Relaxed structures from a DFT study of the aqueous cleavage of the Si-Si bond of SiH2(SiH3)-SiH3 (a cluster model of silicon) by HF; 3 further explicit waters

They can include metastable forms and fragments. Learned potentials proposed many of the starting structures.

The reactants' complex (1 F, 15 H, 3 O and 3 Si atoms, singlet), relaxed in B3LYP-D4 in a continuum of water:
22
pbc="F F F"
Si 0.428 -1.53 -2.236
Si -0.178 -1.867 0.007
Si 1.723 -1.77 1.381
F -2.711 1.699 1.05
O -1.491 1.676 -1.469
O -0.55 1.746 2.136
O 0.879 2.002 -0.106
H 1.297 -2.649 -2.69
H 1.188 -0.262 -2.381
H -0.766 -1.474 -3.121
H -1.163 -0.84 0.433
H -0.817 -3.205 0.148
H 1.359 -1.879 2.819
H 2.437 -0.483 1.174
H 2.653 -2.881 1.045
H -1.763 2.45 -1.986
H -2.057 1.695 -0.67
H 0.107 1.87 -0.71
H -0.365 0.917 2.606
H -1.815 1.697 1.543
H 1.514 1.309 -0.341
H 0.091 1.781 1.369

The products' complex (1 F, 15 H, 3 O and 3 Si atoms, singlet), relaxed in B3LYP-D4 in a continuum of water:
22
pbc="F F F"
Si -0.325 -1.568 -1.221
Si -0.105 0.727 -1.649
Si 3.359 0.221 0.516
F 1.504 0.879 -2.091
O -0.218 0.492 2.422
O -2.831 0.131 1.609
O -2.464 0.683 -1.02
H 0.923 -2.304 -1.559
H -0.628 -1.807 0.214
H -1.432 -2.141 -2.032
H -0.772 1.242 -2.863
H -0.159 1.633 -0.483
H 4.099 -0.181 -0.704
H 4.191 -0.077 1.711
H 3.062 1.672 0.481
H 0.098 1.224 1.868
H -1.907 0.217 1.947
H 0.29 -0.274 2.11
H -3.068 -0.797 1.758
H -2.654 0.442 -0.074
H -3.057 0.132 -1.555
H 2.094 -0.547 0.614

An intermediate (1 F, 15 H, 3 O and 3 Si atoms, singlet), relaxed in B3LYP-D4 in a continuum of water:
22
pbc="F F F"
Si 0.118 -2.853 1.853
Si -0.048 -0.883 0.599
Si 1.771 0.232 1.81
F -1.503 -1.62 -0.444
O -2.342 0.088 -2.143
O 0.076 2.922 -0.435
O -0.417 1.556 -2.55
H -0.1 -2.545 3.296
H -0.815 -3.96 1.497
H 1.503 -3.398 1.744
H 0.684 -0.767 -0.695
H -1.017 0.177 0.999
H 3.142 -0.371 1.698
H 1.584 0.443 3.285
H 1.978 1.636 1.292
H -2.056 -0.631 -1.499
H -2.608 -0.363 -2.96
H 0.361 1.006 -2.751
H 0.772 2.538 0.128
H 0.39 3.816 -0.651
H -1.273 0.889 -2.375
H -0.201 2.09 -1.698
